Relaxed point defects in YHf2N3 (P-3m1)

Each is one defect in a periodic cell, named by the atoms that it adds and removes. Nearby atoms may have rearranged, and its site needn't be the most stable one. Unless it was free, the lattice is the bulk crystal's, which may come from another functional.

Ti in place of one Hf atom (Hf17N27TiY9), relaxed in r2SCAN:
54
Lattice="9.7859 0 0 -4.8929 8.4748 0 4.8929 2.8249 8.0901" pbc="T T T"
Y 9.786 0.014 0.029
Y 1.619 2.818 0.029
Y 8.167 2.818 0.029
N 1.632 0.941 1.523
N 4.893 0.941 1.525
N 8.153 0.941 1.523
N 0 3.768 1.523
N 3.26 3.766 1.521
N 6.525 3.766 1.521
N -1.63 6.592 1.525
N 1.63 6.592 1.525
N 4.893 6.593 1.521
Hf 3.231 1.882 2.735
Hf 6.555 1.882 2.735
Hf 1.614 4.682 2.735
Hf 4.893 4.708 2.738
Hf 8.172 4.682 2.735
Hf 0 7.533 2.732
Hf 3.276 7.561 2.735
Hf 6.51 7.561 2.735
Ti 9.786 1.883 2.755
N 1.632 2.825 4.04
N 4.893 2.825 4.044
N 8.154 2.825 4.04
N 0 5.649 4.044
N 3.262 5.65 4.044
N 6.524 5.65 4.044
N -1.631 8.475 4.044
N 1.631 8.475 4.044
N 4.893 8.474 4.04
Hf 9.786 3.745 5.324
Hf 3.28 9.427 5.324
Hf 6.505 9.427 5.324
Hf 3.259 3.765 5.36
Hf 6.527 3.765 5.36
Hf 1.635 6.589 5.355
Hf 4.893 6.595 5.36
Hf 8.151 6.589 5.355
Hf 0 9.421 5.355
N 4.893 4.708 6.562
N 8.152 4.708 6.569
N 11.42 4.708 6.569
N 3.264 7.53 6.569
N 6.522 7.53 6.569
N 9.786 7.533 6.568
N 1.629 10.361 6.569
N 4.893 10.358 6.577
N 8.157 10.361 6.569
Y 8.153 2.826 8.083
Y 11.419 2.826 8.083
Y 9.786 5.648 8.089
Y 1.632 8.476 8.089
Y 4.893 8.472 8.083
Y 8.153 8.476 8.089
